Relaxed structures from a DFT study of a free-standing (111) film of 3 cation layers cut from monoclinic (P21/c) HfO2; bare

They can include metastable forms, forms that only their symmetry keeps from distorting, and reference structures, such as a clean host or a free molecule. Many lattices were held, and may come from another functional. Learned potentials proposed many of the starting structures, and made any amorphous part.

A film (12 Hf and 24 O atoms), relaxed in r2SCAN+rVV10:
36
Lattice="7.2621 0 0 -3.1046 6.6914 0 0 0 21.8" pbc="T T F"
O -1.141 6.055 7.002
O -0.327 1.213 7.335
O 1.749 5.371 7.255
O 3.459 2.032 7.521
Hf 5.183 0.637 8.006
Hf 1.621 1.052 7.952
Hf 3.174 4.075 8.245
Hf -0.12 4.833 8.189
O 1.272 3.193 8.582
O 5.234 4.046 8.606
O 0.159 6.602 9.139
O 3.129 5.918 9.233
O 5.443 1.564 9.794
O 1.099 0.941 9.986
O 3.249 3.424 10.178
O -0.144 4.363 10.376
Hf 5.266 3.372 10.651
Hf 1.367 2.917 10.811
Hf 6.543 0.197 10.989
Hf -0.46 6.433 11.149
O -2.312 5.442 11.424
O 1.557 6.381 11.622
O -0.451 2.173 11.814
O 2.467 1.549 12.006
O 1.677 3.887 12.567
O 4.647 3.203 12.661
O -0.429 5.759 13.194
O 3.534 6.612 13.218
Hf 4.926 4.972 13.611
Hf 1.632 5.73 13.555
Hf 6.289 2.061 13.848
Hf 2.728 2.477 13.794
O 4.451 1.082 14.279
O 0.975 1.901 14.465
O 3.057 4.434 14.545
O -1.315 3.75 14.798
